Relaxed structures: P21/m HfS3(001) on Fd-3m C(110)

1 cell of HfS3(001) on 2 of C(110), with [010] along [001]; the film is strained by −0.9% and −1.2% in the plane and +0.9% along its normal. The learned potential PET-MAD placed the film on the substrate, for up to three pairs of terminations. DFT then relaxed up to 6 Å on each side of the interface, with the rest of the substrate held and the rest of the film rigid, and the same atoms of each slab alone.

The interface (44 C, 4 H, 6 Hf and 18 S atoms), relaxed in r2SCAN+rVV10:
72
Lattice="0 3.5588 0 -5.0329 0 0 0 0 51.84" pbc="T T F"
H -2.518 1.197 6.504
H -0.001 1.197 6.504
H -3.775 3.25 6.504
H -1.259 3.25 6.504
C -2.517 1.797 7.415
C 0 1.797 7.415
C -3.775 2.65 7.415
C -1.258 2.65 7.415
C -3.775 0.003 8.643
C -1.259 0.003 8.643
C -2.517 0.886 8.644
C 0 0.886 8.644
C -2.516 1.778 9.899
C 0 1.778 9.899
C -3.775 2.669 9.899
C -1.259 2.669 9.899
C -3.775 0 11.154
C -1.258 0 11.154
C -2.517 0.89 11.154
C 0 0.89 11.154
C -2.517 1.779 12.412
C 0 1.779 12.412
C -3.775 2.669 12.412
C -1.258 2.669 12.412
C -3.775 0 13.67
C -1.258 0 13.67
C -2.517 0.89 13.67
C 0 0.89 13.67
C -2.517 1.779 14.928
C 0 1.779 14.928
C -3.775 2.669 14.928
C -1.258 2.669 14.928
C -3.775 0 16.187
C -1.258 0 16.187
C -2.517 0.89 16.187
C 0 0.89 16.187
C -2.517 1.778 17.445
C 0 1.78 17.432
C -3.773 2.667 17.452
C -1.259 2.667 17.451
C -3.775 0.014 18.711
C -1.258 0.013 18.711
C -2.517 0.889 18.735
C 0 0.883 18.713
C -2.516 1.8 19.944
C 0 1.811 19.868
C -3.782 2.607 19.938
C -1.251 2.606 19.937
S -3.854 3.396 21.604
S -1.178 3.396 21.603
Hf -2.516 1.604 22.833
S -5.032 1.524 23.915
S -2.516 3.352 24.745
Hf 0 3.315 25.743
S -3.999 1.524 27.307
S -1.041 1.554 27.304
S -4.727 3.321 30.4
S -2.654 3.302 30.387
Hf -3.685 1.533 31.957
S -1.167 1.536 32.873
S -3.681 3.312 33.821
Hf -1.164 3.315 34.738
S -0.13 1.524 36.303
S -2.205 1.554 36.299
S -3.818 3.302 39.382
S -0.858 3.321 39.395
Hf -4.849 1.533 40.952
S -2.331 1.532 41.862
S -4.847 3.311 42.806
Hf -2.33 3.312 43.721
S -3.375 1.541 45.277
S -1.299 1.524 45.288

The strained slab of P21/m HfS3(001) alone (6 Hf and 18 S atoms), relaxed in r2SCAN+rVV10:
24
Lattice="0 3.5588 0 -5.0329 0 0 0 0 38.4" pbc="T T F"
S -3.566 3.228 7.248
S -1.483 3.224 7.243
Hf -2.522 1.446 8.809
S -0.005 1.446 9.729
S -2.522 3.226 10.677
Hf -0.005 3.225 11.596
S -4.004 1.434 13.16
S -1.046 1.464 13.157
S -2.659 3.212 16.24
S -4.732 3.231 16.253
Hf -3.69 1.443 17.81
S -1.172 1.445 18.726
S -3.687 3.222 19.674
Hf -1.169 3.225 20.591
S -0.135 1.434 22.155
S -2.21 1.464 22.152
S -3.823 3.212 25.235
S -0.864 3.231 25.248
Hf -4.854 1.443 26.805
S -2.336 1.441 27.715
S -4.852 3.221 28.659
Hf -2.336 3.222 29.574
S -1.305 1.434 31.141
S -3.381 1.45 31.13
